Relaxed structures from a DFT study of the coincidence interface of Cu(111) with O-terminated α-quartz SiO2(0001)

They can include metastable forms and reference structures, such as a clean host or a free molecule. Learned potentials proposed many of the starting structures, and made any amorphous part.

A periodic cell (Cu87O36Si15), relaxed in r2SCAN with the first 138 atoms held:
138
Lattice="7.585 4.3792 -0.0064 -7.585 4.3792 0.0083 0.9528 1.618 25.147" pbc="T T T"
Cu -3.233 2.18 0.552
Cu -4.553 4.276 0.902
Cu 1.824 2.18 0.552
Cu -0.704 6.559 0.552
Cu -0.71 2.094 0.918
Cu 0.504 4.276 0.902
Cu 5.56 4.276 0.902
Cu -3.238 6.473 0.927
Cu 1.818 6.473 0.918
Cu -7.157 4.312 1.003
Cu -2.1 4.312 0.994
Cu 2.956 4.312 0.994
Cu 0.503 1.423 2.918
Cu -3.324 3.567 2.884
Cu 1.733 3.567 2.884
Cu -4.582 5.785 2.911
Cu -2.025 5.802 2.918
Cu 0.475 5.785 2.903
Cu 3.032 5.802 2.918
Cu 5.531 5.785 2.897
Cu -0.796 7.946 2.892
Cu -0.777 3.579 2.969
Cu 4.28 3.579 2.969
Cu 1.752 7.958 2.962
Cu -2.06 2.864 4.98
Cu 0.486 2.866 5.001
Cu 2.997 2.864 4.98
Cu -5.841 5.059 4.989
Cu -3.314 5.051 4.969
Cu -0.784 5.059 4.981
Cu 1.742 5.051 4.969
Cu 4.272 5.059 4.981
Cu 6.799 5.051 4.962
Cu -2.042 7.245 5.009
Cu 0.468 7.244 4.98
Cu 3.015 7.245 4.995
Cu -0.792 2.136 7.038
Cu -2.054 4.328 7.038
Cu 3.003 4.328 7.038
Cu -3.321 6.515 7.047
Cu 1.736 6.515 7.038
Cu 4.272 6.517 7.049
Cu 0.474 8.707 7.04
Cu 1.744 2.138 7.056
Cu -4.579 4.332 7.051
Cu 0.478 4.332 7.051
Cu 5.534 4.332 7.051
Cu -0.784 6.517 7.056
Cu 0.47 1.409 9.092
Cu -3.313 3.604 9.122
Cu -0.797 3.6 9.094
Cu 1.743 3.604 9.122
Cu 4.26 3.6 9.094
Cu -4.582 5.793 9.136
Cu -2.059 5.788 9.092
Cu 0.474 5.793 9.128
Cu 2.998 5.788 9.092
Cu 5.531 5.793 9.121
Cu -0.785 7.983 9.13
Cu 1.732 7.979 9.088
Cu 0.455 2.866 11.132
Cu -0.823 5.049 11.148
Cu 4.233 5.049 11.148
Cu -2.073 7.246 11.141
Cu 2.983 7.246 11.126
Cu -2.04 2.88 11.212
Cu 3.017 2.88 11.212
Cu -5.88 5.049 11.157
Cu -3.306 5.078 11.206
Cu 1.751 5.078 11.206
Cu 6.807 5.078 11.2
Cu 0.489 7.26 11.212
Cu 1.703 2.105 13.11
Cu -4.637 4.34 13.106
Cu 0.419 4.34 13.106
Cu 5.476 4.34 13.106
Cu -0.825 6.484 13.11
Cu 4.232 6.484 13.103
Cu -0.815 2.146 13.343
Cu -2.098 4.31 13.326
Cu 2.959 4.31 13.326
Cu 1.713 6.525 13.343
Cu 0.43 8.689 13.328
Cu -3.344 6.525 13.351
Cu 1.047 3.238 15.196
Cu -1.481 7.617 15.198
Cu 3.575 7.617 15.189
O -2.443 4.145 15.319
O 2.614 4.145 15.319
O 0.085 8.524 15.321
O -0.509 2.306 15.367
O -3.037 6.685 15.376
O 2.019 6.685 15.367
Si -2.663 5.413 16.296
Si 2.394 5.413 16.296
Si 7.45 5.413 16.29
O -6.349 5.779 17.099
O -1.292 5.779 17.091
O 3.764 5.779 17.091
O -3.826 5.053 17.366
O 1.23 5.053 17.366
O 6.287 5.053 17.36
Si -5.212 5.323 18.15
Si -0.155 5.323 18.15
Si 4.901 5.323 18.15
O 1.926 8.322 18.844
O -0.602 3.943 18.85
O 4.454 3.943 18.85
O -5.021 6.506 19.233
O 0.035 6.506 19.224
O 5.092 6.506 19.218
Si -1.552 3.224 19.949
Si 3.504 3.224 19.949
Si 0.976 7.603 19.949
O -2.505 4.333 20.626
O 2.552 4.333 20.626
O 0.024 8.713 20.628
O -0.611 2.495 21.034
O -3.139 6.874 21.042
O 1.918 6.874 21.034
Si -2.664 5.5 21.742
Si 2.392 5.5 21.742
Si 7.449 5.5 21.736
O -6.291 5.757 22.447
O -1.234 5.757 22.439
O 3.822 5.757 22.439
O -3.773 5.029 22.811
O 1.284 5.029 22.811
O 6.341 5.029 22.805
Si -5.202 5.273 23.538
Si -0.145 5.273 23.538
Si 4.911 5.273 23.538
O -0.626 3.957 24.336
O 4.431 3.957 24.336
O 1.903 8.336 24.329
O -5.014 6.44 24.683
O 0.042 6.44 24.675
O 5.099 6.44 24.668

A periodic cell (Cu86O36Si15), relaxed in r2SCAN with the first 21 atoms held:
137
Lattice="7.585 4.3792 0 -7.585 4.3792 0 0.9284 1.6236 25.1475" pbc="T T T"
Cu -3.233 2.18 0.552
Cu 1.824 2.18 0.552
Cu -0.704 6.559 0.552
Cu -0.71 2.094 0.918
Cu -4.553 4.276 0.902
Cu 0.504 4.276 0.902
Cu 5.56 4.276 0.902
Cu -3.238 6.473 0.918
Cu 1.818 6.473 0.918
Cu -7.157 4.312 0.994
Cu -2.1 4.312 0.994
Cu 2.956 4.312 0.994
Si -5.202 5.273 23.538
Si -0.145 5.273 23.538
Si 4.911 5.273 23.538
O -0.626 3.957 24.336
O 4.431 3.957 24.336
O 1.903 8.336 24.336
O -5.014 6.44 24.675
O 0.042 6.44 24.675
O 5.099 6.44 24.675
Cu 0.519 1.431 2.925
Cu -3.309 3.578 2.898
Cu 1.748 3.577 2.898
Cu -4.564 5.794 2.917
Cu -2.008 5.812 2.925
Cu 0.493 5.793 2.919
Cu 3.05 5.81 2.925
Cu 5.549 5.793 2.92
Cu -0.78 7.958 2.901
Cu -0.761 3.589 2.981
Cu 4.296 3.588 2.982
Cu 1.767 7.967 2.98
Cu -2.028 2.883 5.008
Cu 0.516 2.882 5.022
Cu 3.029 2.881 5.007
Cu -5.811 5.075 5.001
Cu -3.281 5.071 4.993
Cu -0.753 5.078 5.005
Cu 1.778 5.067 4.996
Cu 4.306 5.073 5.009
Cu 6.832 5.07 5
Cu -2.008 7.263 5.03
Cu 0.503 7.259 5.01
Cu 3.047 7.26 5.023
Cu -0.749 2.165 7.083
Cu 1.785 2.16 7.081
Cu 3.056 4.346 7.082
Cu -4.535 4.353 7.074
Cu -2.008 4.359 7.076
Cu 0.524 4.355 7.08
Cu 5.585 4.355 7.101
Cu -3.271 6.542 7.079
Cu -0.733 6.543 7.1
Cu 1.79 6.532 7.082
Cu 4.319 6.539 7.091
Cu 0.521 8.729 7.08
Cu 0.521 1.441 9.139
Cu -3.257 3.638 9.15
Cu -0.738 3.65 9.146
Cu -4.529 5.82 9.146
Cu 1.795 7.999 9.139
Cu 1.802 3.63 9.153
Cu 4.337 3.631 9.168
Cu -1.989 5.835 9.153
Cu 0.541 5.816 9.177
Cu 3.079 5.804 9.157
Cu 5.587 5.825 9.189
Cu -0.721 8.013 9.194
Cu -1.971 2.94 11.246
Cu 0.522 2.914 11.178
Cu 3.092 2.913 11.229
Cu -5.806 5.085 11.181
Cu -3.231 5.128 11.213
Cu 1.847 5.103 11.248
Cu 3.072 7.271 11.183
Cu -0.745 5.128 11.255
Cu 4.357 5.057 11.303
Cu 6.853 5.113 11.287
Cu -1.968 7.303 11.285
Cu 0.559 7.272 11.279
Cu 1.806 2.178 13.15
Cu -4.513 4.398 13.135
Cu 0.536 4.404 13.17
Cu 4.346 6.549 13.193
Cu -0.713 2.232 13.343
Cu -3.256 6.586 13.326
Cu 0.613 8.773 13.283
Cu -1.986 4.388 13.35
Cu 3.078 4.371 13.376
Cu 5.644 4.387 13.447
Cu -0.696 6.564 13.35
Cu 1.839 6.585 13.374
O -0.401 8.443 14.918
O -2.909 6.829 15.17
O -0.55 2.237 15.345
Cu 0.993 3.201 15.264
O 2.519 4.193 15.301
O -2.393 4.251 15.285
Cu 3.625 7.698 15.264
O 2.031 6.789 15.396
Si 7.292 5.184 16.092
Si -2.637 5.616 16.167
Si 2.346 5.466 16.291
O -6.431 5.398 16.843
O 3.726 5.792 17.079
O -1.33 5.891 17.082
O -3.864 5.188 17.182
O 6.208 4.907 17.253
O 1.168 5.081 17.325
Si -5.268 5.276 17.975
Si 4.88 5.251 18.087
Si -0.217 5.377 18.115
O 4.372 3.903 18.802
O -0.663 3.993 18.815
O 2.011 8.309 18.823
O -5.179 6.533 19.004
O 5.162 6.422 19.158
O 0.045 6.535 19.2
Si 3.408 3.129 19.845
Si -1.534 3.169 19.9
Si 1.042 7.587 19.91
O 2.521 4.215 20.648
O 0.107 8.673 20.647
O -2.511 4.184 20.679
O -0.542 2.453 20.949
O -3.228 6.691 20.868
O 1.98 6.799 20.956
Si -2.678 5.42 21.709
Si 2.397 5.434 21.711
Si 7.473 5.483 21.722
O -1.26 5.737 22.432
O 3.815 5.707 22.429
O -6.29 5.771 22.454
O -3.773 5.016 22.824
O 1.275 5.036 22.8
O 6.338 5.049 22.788

A periodic cell (Cu86O36Si15), relaxed in r2SCAN with the first 21 atoms held:
137
Lattice="7.585 4.3792 0 -7.585 4.3792 0 0.9284 1.6236 25.1475" pbc="T T T"
Cu -3.233 2.18 0.552
Cu 1.824 2.18 0.552
Cu -0.704 6.559 0.552
Cu -0.71 2.094 0.918
Cu -4.553 4.276 0.902
Cu 0.504 4.276 0.902
Cu 5.56 4.276 0.902
Cu -3.238 6.473 0.918
Cu 1.818 6.473 0.918
Cu -7.157 4.312 0.994
Cu -2.1 4.312 0.994
Cu 2.956 4.312 0.994
Si -5.202 5.273 23.538
Si -0.145 5.273 23.538
Si 4.911 5.273 23.538
O -0.626 3.957 24.336
O 4.431 3.957 24.336
O 1.903 8.336 24.336
O -5.014 6.44 24.675
O 0.042 6.44 24.675
O 5.099 6.44 24.675
Cu 0.499 1.422 2.921
Cu -3.327 3.568 2.888
Cu 1.729 3.568 2.886
Cu -4.586 5.786 2.905
Cu -2.03 5.802 2.921
Cu 0.47 5.785 2.905
Cu 3.027 5.803 2.922
Cu 5.527 5.786 2.908
Cu -0.799 7.947 2.886
Cu -0.781 3.579 2.972
Cu 4.276 3.58 2.972
Cu 1.749 7.958 2.972
Cu -2.068 2.866 4.992
Cu 0.477 2.865 5.005
Cu 2.989 2.868 4.986
Cu -5.846 5.059 4.986
Cu -3.322 5.053 4.976
Cu -0.793 5.06 4.986
Cu 1.735 5.053 4.977
Cu 4.265 5.061 4.993
Cu 6.792 5.053 4.978
Cu -2.049 7.248 5.006
Cu 0.463 7.243 4.985
Cu 3.008 7.245 5.013
Cu -3.331 6.523 7.043
Cu 0.469 8.705 7.044
Cu -0.805 2.136 7.052
Cu 1.733 2.139 7.056
Cu -4.587 4.334 7.064
Cu -2.069 4.331 7.052
Cu 0.462 4.33 7.054
Cu 2.99 4.332 7.053
Cu 5.525 4.336 7.065
Cu -0.795 6.52 7.057
Cu 1.726 6.515 7.052
Cu 4.261 6.52 7.081
Cu 0.458 1.406 9.097
Cu -0.822 3.598 9.105
Cu 1.719 3.603 9.126
Cu 4.246 3.615 9.108
Cu -4.594 5.803 9.129
Cu -2.075 5.802 9.098
Cu 0.453 5.787 9.13
Cu 2.985 5.791 9.123
Cu -0.792 7.985 9.128
Cu 1.729 7.975 9.108
Cu -3.327 3.606 9.155
Cu 5.514 5.794 9.161
Cu 0.419 2.866 11.135
Cu -5.89 5.049 11.144
Cu -2.09 7.266 11.14
Cu 3.004 2.899 11.207
Cu -0.854 5.041 11.151
Cu -3.322 5.082 11.206
Cu 1.736 5.08 11.205
Cu 4.211 5.088 11.223
Cu 6.786 5.084 11.221
Cu 2.995 7.238 11.2
Cu 0.487 7.257 11.204
Cu -2.093 2.854 11.291
Cu 1.692 2.118 13.096
Cu 0.41 4.35 13.107
Cu -4.655 4.382 13.106
Cu 5.472 4.354 13.117
Cu -0.826 6.492 13.1
Cu -0.806 2.152 13.339
Cu -2.109 4.324 13.302
Cu 2.947 4.311 13.309
Cu -3.347 6.543 13.331
Cu 1.725 6.536 13.301
Cu 0.425 8.691 13.323
Cu 3.631 7.567 15.062
Cu 1.052 3.214 15.189
Cu -1.478 7.593 15.193
O -0.502 2.266 15.347
O -2.417 4.115 15.262
O 2.628 4.113 15.294
O 2.079 6.642 15.266
O 0.1 8.48 15.323
O -3.033 6.653 15.351
Si 2.424 5.402 16.248
Si -2.653 5.368 16.26
Si 7.47 5.381 16.285
O -1.277 5.733 17.047
O 3.797 5.765 17.038
O -6.321 5.76 17.059
O -3.802 5.014 17.344
O 1.254 5.078 17.323
O 6.313 5.036 17.366
Si -5.184 5.309 18.124
Si -0.134 5.323 18.117
Si 4.918 5.33 18.125
O -0.56 3.951 18.846
O 1.94 8.324 18.845
O 4.46 3.968 18.851
O -4.992 6.506 19.182
O 0.038 6.522 19.176
O 5.105 6.536 19.175
Si -1.532 3.23 19.927
Si 3.515 3.222 19.934
Si 0.981 7.598 19.93
O -2.485 4.331 20.616
O 2.55 4.309 20.629
O 0.031 8.699 20.624
O -0.608 2.479 21.011
O 1.915 6.85 21.009
O -3.126 6.867 21.014
Si -2.66 5.495 21.732
Si 2.392 5.485 21.735
Si 7.45 5.491 21.734
O -6.295 5.754 22.44
O -1.236 5.756 22.44
O 3.819 5.751 22.436
O -3.777 5.031 22.797
O 1.282 5.027 22.808
O 6.337 5.029 22.804

A periodic cell (Cu86O36Si15), relaxed in r2SCAN with the first 21 atoms held:
137
Lattice="7.585 4.3792 0 -7.585 4.3792 0 0.9284 1.6236 25.1475" pbc="T T T"
Cu -3.233 2.18 0.552
Cu 1.824 2.18 0.552
Cu -0.704 6.559 0.552
Cu -0.71 2.094 0.918
Cu -4.553 4.276 0.902
Cu 0.504 4.276 0.902
Cu 5.56 4.276 0.902
Cu -3.238 6.473 0.918
Cu 1.818 6.473 0.918
Cu -7.157 4.312 0.994
Cu -2.1 4.312 0.994
Cu 2.956 4.312 0.994
Si -5.202 5.273 23.538
Si -0.145 5.273 23.538
Si 4.911 5.273 23.538
O -0.626 3.957 24.336
O 4.431 3.957 24.336
O 1.903 8.336 24.336
O -5.014 6.44 24.675
O 0.042 6.44 24.675
O 5.099 6.44 24.675
Cu 0.506 1.425 2.916
Cu -3.323 3.569 2.887
Cu 1.734 3.571 2.885
Cu -4.581 5.788 2.904
Cu -2.024 5.803 2.917
Cu 0.476 5.788 2.905
Cu 3.033 5.804 2.921
Cu 5.533 5.787 2.903
Cu -0.793 7.948 2.884
Cu -0.776 3.581 2.968
Cu 4.282 3.582 2.968
Cu 1.753 7.961 2.973
Cu -2.058 2.868 4.984
Cu 0.491 2.872 4.997
Cu 3.001 2.873 4.979
Cu -5.836 5.066 4.988
Cu -3.313 5.056 4.973
Cu -0.782 5.063 4.982
Cu 1.745 5.059 4.977
Cu 4.278 5.064 4.986
Cu 6.806 5.055 4.967
Cu -2.036 7.249 4.997
Cu 0.473 7.247 4.989
Cu 3.018 7.249 5.012
Cu -0.784 2.14 7.031
Cu -2.054 4.332 7.037
Cu 3.009 4.34 7.042
Cu 5.551 4.336 7.049
Cu -3.316 6.526 7.032
Cu 0.486 8.712 7.044
Cu 1.752 2.156 7.054
Cu -4.575 4.337 7.065
Cu 0.479 4.34 7.054
Cu -0.78 6.519 7.059
Cu 1.742 6.523 7.055
Cu 4.276 6.525 7.068
Cu 0.48 1.421 9.08
Cu -3.324 3.603 9.148
Cu -0.799 3.606 9.086
Cu 1.753 3.634 9.132
Cu 4.271 3.611 9.081
Cu -4.575 5.805 9.12
Cu -2.059 5.79 9.084
Cu 0.487 5.805 9.145
Cu 3.003 5.818 9.119
Cu 5.54 5.801 9.118
Cu -0.759 7.985 9.131
Cu 1.758 7.976 9.127
Cu 0.455 2.884 11.117
Cu -5.883 5.065 11.106
Cu -0.821 5.057 11.134
Cu 4.24 5.052 11.103
Cu -2.067 7.248 11.115
Cu -2.048 2.885 11.191
Cu 3.015 2.894 11.209
Cu -3.313 5.078 11.187
Cu 1.787 5.141 11.239
Cu 6.809 5.082 11.202
Cu 0.55 7.27 11.241
Cu -4.701 4.252 12.986
Cu 4.108 6.492 12.979
Cu 1.67 2.073 13.086
Cu 0.384 4.325 13.092
Cu 5.419 4.343 13.083
Cu -0.867 6.473 13.092
Cu -0.871 2.138 13.323
Cu -2.163 4.28 13.293
Cu 2.918 4.3 13.324
Cu -3.387 6.492 13.319
Cu 0.39 8.675 13.315
Cu 1.631 6.493 13.406
Cu 3.536 7.598 15.123
Cu 1.045 3.229 15.177
Cu -1.528 7.609 15.174
O -0.515 2.301 15.343
O -2.472 4.116 15.284
O 2.606 4.145 15.318
O -3.068 6.652 15.341
O 0.037 8.516 15.299
O 1.98 6.684 15.398
Si -2.683 5.379 16.268
Si 2.377 5.405 16.306
Si 7.43 5.408 16.279
O -1.308 5.746 17.058
O -6.359 5.757 17.064
O 3.746 5.771 17.098
O -3.84 5.024 17.347
O 1.215 5.026 17.371
O 6.272 5.061 17.358
Si -5.225 5.303 18.129
Si -0.179 5.306 18.135
Si 4.888 5.313 18.149
O -0.629 3.931 18.842
O 4.449 3.926 18.841
O 1.905 8.308 18.836
O -5.028 6.489 19.201
O 0.008 6.498 19.203
O 5.077 6.485 19.235
Si -1.562 3.205 19.949
Si 3.498 3.201 19.936
Si 0.961 7.582 19.935
O -2.51 4.307 20.642
O 2.551 4.305 20.629
O 0.019 8.689 20.632
O -0.604 2.477 21.02
O -3.142 6.849 21.016
O 1.911 6.844 21.006
Si -2.664 5.486 21.742
Si 2.392 5.481 21.734
Si 7.451 5.485 21.738
O -6.289 5.748 22.433
O 3.82 5.749 22.435
O -1.234 5.754 22.437
O -3.769 5.028 22.82
O 1.284 5.025 22.811
O 6.342 5.028 22.814

A periodic cell (Cu88O36Si15), relaxed in r2SCAN with the first 21 atoms held:
139
Lattice="7.585 4.3792 0 -7.585 4.3792 0 0.9284 1.6236 25.1475" pbc="T T T"
Cu -3.233 2.18 0.552
Cu 1.824 2.18 0.552
Cu -0.704 6.559 0.552
Cu -0.71 2.094 0.918
Cu -4.553 4.276 0.902
Cu 0.504 4.276 0.902
Cu 5.56 4.276 0.902
Cu -3.238 6.473 0.918
Cu 1.818 6.473 0.918
Cu -7.157 4.312 0.994
Cu -2.1 4.312 0.994
Cu 2.956 4.312 0.994
Si -5.202 5.273 23.538
Si -0.145 5.273 23.538
Si 4.911 5.273 23.538
O -0.626 3.957 24.336
O 4.431 3.957 24.336
O 1.903 8.336 24.336
O -5.014 6.44 24.675
O 0.042 6.44 24.675
O 5.099 6.44 24.675
Cu 0.498 1.446 2.911
Cu -3.33 3.592 2.885
Cu 1.725 3.59 2.884
Cu -4.59 5.809 2.896
Cu -2.03 5.825 2.911
Cu 0.466 5.81 2.892
Cu 3.027 5.827 2.908
Cu 5.523 5.81 2.896
Cu -0.804 7.971 2.883
Cu -0.782 3.601 2.966
Cu 4.273 3.602 2.965
Cu 1.747 7.981 2.963
Cu -2.073 2.91 4.974
Cu 0.472 2.908 4.998
Cu 2.98 2.908 4.974
Cu -5.855 5.101 4.969
Cu -3.327 5.099 4.961
Cu -0.797 5.103 4.967
Cu 1.726 5.098 4.953
Cu 4.254 5.105 4.967
Cu 6.782 5.098 4.959
Cu -2.059 7.29 4.993
Cu 0.452 7.291 4.966
Cu 3.002 7.291 4.993
Cu -0.816 2.198 7.034
Cu 1.722 2.194 7.049
Cu -4.596 4.4 7.038
Cu -2.069 4.395 7.028
Cu 0.455 4.394 7.036
Cu 2.973 4.393 7.021
Cu 5.501 4.402 7.032
Cu -3.346 6.581 7.03
Cu -0.808 6.583 7.034
Cu 1.71 6.583 7.013
Cu 4.252 6.585 7.041
Cu 0.45 8.775 7.022
Cu 0.437 1.492 9.096
Cu -3.328 3.697 9.101
Cu -0.82 3.675 9.086
Cu 1.708 3.667 9.1
Cu 4.211 3.691 9.078
Cu -4.608 5.874 9.134
Cu -2.091 5.88 9.075
Cu 0.44 5.876 9.088
Cu 2.963 5.879 9.058
Cu 5.493 5.882 9.125
Cu -0.836 8.082 9.075
Cu 1.705 8.072 9.061
Cu -5.916 5.15 11.149
Cu -0.859 5.146 11.113
Cu 1.702 5.142 11.12
Cu 4.173 5.171 11.131
Cu -2.134 7.37 11.095
Cu 0.411 7.38 11.101
Cu 2.971 7.37 11.075
Cu -2.065 2.982 11.221
Cu 0.416 2.972 11.163
Cu 2.977 2.979 11.228
Cu -3.33 5.192 11.213
Cu 6.764 5.19 11.2
Cu -0.925 6.626 13.034
Cu 1.663 2.22 13.128
Cu -4.673 4.451 13.112
Cu 0.378 4.515 13.134
Cu 5.412 4.476 13.075
Cu 4.185 6.62 13.118
Cu 1.712 6.666 13.054
Cu -2.124 4.427 13.312
Cu 2.91 4.462 13.322
Cu 0.394 8.78 13.288
Cu -0.835 2.26 13.403
Cu -3.405 6.648 13.397
Cu 0.358 6.245 14.965
Cu 1.049 3.409 15.212
Cu 3.377 7.683 15.242
Cu -1.635 7.776 15.189
O -2.572 4.138 15.254
O 2.641 4.308 15.317
O -0.007 8.607 15.293
O -0.439 2.392 15.488
O -3.059 6.694 15.501
O 1.949 6.794 15.991
Si -2.572 5.371 16.301
Si 7.571 5.464 16.345
Si 2.524 5.378 16.524
O -1.035 5.59 16.894
O -6.112 5.682 16.972
O 3.993 5.633 17.128
O -3.587 5.035 17.526
O 6.535 5.112 17.549
O 1.435 4.835 17.615
Si -5.059 5.316 18.153
Si -0.035 5.258 18.163
Si 5.09 5.279 18.255
O -0.618 3.977 18.925
O 2.02 8.369 18.911
O 4.642 3.904 18.961
O 0.079 6.565 19.099
O -4.959 6.564 19.167
O 5.123 6.491 19.308
Si 0.995 7.629 19.921
Si -1.549 3.237 20.017
Si 3.557 3.236 19.967
O 2.592 4.361 20.601
O 0.017 8.723 20.599
O -2.529 4.325 20.677
O 1.875 6.861 21.031
O -0.586 2.52 21.089
O -3.188 6.86 21.111
Si 2.391 5.501 21.738
Si 7.454 5.491 21.742
Si -2.672 5.492 21.787
O -6.274 5.733 22.419
O -1.228 5.767 22.441
O 3.815 5.768 22.448
O 1.282 5.014 22.803
O 6.339 5.017 22.805
O -3.752 5.003 22.87

A periodic cell (Cu88O36Si15), relaxed in r2SCAN with the first 21 atoms held:
139
Lattice="7.585 4.3792 0 -7.585 4.3792 0 0.9284 1.6236 25.1475" pbc="T T T"
Cu -3.233 2.18 0.552
Cu 1.824 2.18 0.552
Cu -0.704 6.559 0.552
Cu -0.71 2.094 0.918
Cu -4.553 4.276 0.902
Cu 0.504 4.276 0.902
Cu 5.56 4.276 0.902
Cu -3.238 6.473 0.918
Cu 1.818 6.473 0.918
Cu -7.157 4.312 0.994
Cu -2.1 4.312 0.994
Cu 2.956 4.312 0.994
Si -5.202 5.273 23.538
Si -0.145 5.273 23.538
Si 4.911 5.273 23.538
O -0.626 3.957 24.336
O 4.431 3.957 24.336
O 1.903 8.336 24.336
O -5.014 6.44 24.675
O 0.042 6.44 24.675
O 5.099 6.44 24.675
Cu 0.515 1.406 2.912
Cu -3.313 3.546 2.875
Cu 1.744 3.546 2.876
Cu -4.569 5.766 2.9
Cu -2.012 5.786 2.911
Cu 0.49 5.766 2.9
Cu 3.044 5.786 2.912
Cu 5.546 5.764 2.9
Cu -0.785 7.926 2.877
Cu -0.765 3.562 2.96
Cu 4.291 3.56 2.963
Cu 1.763 7.939 2.963
Cu -2.035 2.829 4.963
Cu 0.508 2.832 4.988
Cu 3.019 2.829 4.972
Cu -5.82 5.025 4.969
Cu -3.291 5.016 4.954
Cu -0.759 5.026 4.966
Cu 1.77 5.016 4.959
Cu 4.297 5.023 4.968
Cu 6.824 5.013 4.961
Cu -2.018 7.207 4.991
Cu 0.494 7.207 4.971
Cu 3.039 7.211 4.991
Cu -0.758 2.082 7.018
Cu 1.773 2.088 7.038
Cu -4.547 4.285 7.031
Cu -2.017 4.278 7.011
Cu 0.515 4.285 7.029
Cu 3.044 4.276 7.027
Cu 5.57 4.272 7.035
Cu -3.289 6.463 7.025
Cu -0.746 6.465 7.043
Cu 1.779 6.465 7.026
Cu 4.313 6.464 7.032
Cu 0.51 8.652 7.028
Cu 0.51 1.334 9.074
Cu -3.271 3.537 9.076
Cu -0.746 3.532 9.055
Cu 1.792 3.542 9.094
Cu 4.31 3.525 9.093
Cu -4.556 5.735 9.101
Cu -2.014 5.723 9.066
Cu 0.537 5.734 9.102
Cu 3.064 5.721 9.075
Cu 5.582 5.703 9.095
Cu -0.737 7.909 9.117
Cu 1.782 7.912 9.085
Cu -1.986 2.765 11.106
Cu 0.521 2.782 11.091
Cu -5.833 4.956 11.138
Cu -3.287 5.01 11.116
Cu -0.736 4.977 11.081
Cu -2.001 7.146 11.146
Cu 3.052 7.165 11.116
Cu 3.072 2.817 11.204
Cu 1.836 5.003 11.166
Cu 4.307 4.957 11.152
Cu 6.871 4.982 11.205
Cu 0.54 7.181 11.223
Cu 0.557 4.239 13.049
Cu 1.784 1.998 13.077
Cu -4.549 4.249 13.097
Cu -2.059 4.209 13.058
Cu 5.56 4.234 13.113
Cu 4.332 6.406 13.1
Cu -0.73 6.327 13.157
Cu -0.747 2.076 13.273
Cu -3.277 6.403 13.306
Cu 1.807 6.444 13.28
Cu 3.05 4.218 13.388
Cu 0.481 8.595 13.407
Cu -0.743 4.564 14.993
Cu 1.275 3.086 15.189
O 2.178 6.728 15.231
Cu -1.396 7.472 15.209
Cu 3.809 7.575 15.225
O -0.375 2.286 15.292
O -2.983 6.576 15.288
O 2.691 4.177 15.505
O 0.075 8.504 15.491
O -2.368 4.083 16.009
Si 7.211 5.427 16.343
Si 2.19 5.505 16.288
Si -2.899 5.527 16.516
O 0.662 5.292 16.896
O 5.722 5.209 16.957
O -4.381 5.362 17.109
O 3.205 5.851 17.507
O 0.649 1.38 17.557
O -1.793 6.032 17.605
Si 4.634 5.41 18.139
Si -5.508 5.448 18.248
Si -0.374 5.461 18.16
O -0.582 4.017 18.844
O 4.444 3.998 18.894
O 2.02 8.408 19
O 0.182 6.528 19.207
O 5.113 6.559 19.154
O 2.451 2.254 19.261
Si -1.536 3.251 19.915
Si 3.479 3.274 19.974
Si 1.021 7.641 20.01
O -2.493 4.347 20.614
O -0.004 8.716 20.632
O 2.553 4.401 20.653
O -0.607 2.502 20.999
O -3.17 6.871 21.028
O 1.903 6.929 21.145
Si -2.669 5.503 21.736
Si 7.443 5.517 21.736
Si 2.39 5.533 21.789
O -6.293 5.76 22.436
O -1.233 5.759 22.433
O 3.827 5.786 22.459
O -3.772 5.027 22.809
O 1.294 5.016 22.845
O 6.339 5.047 22.809
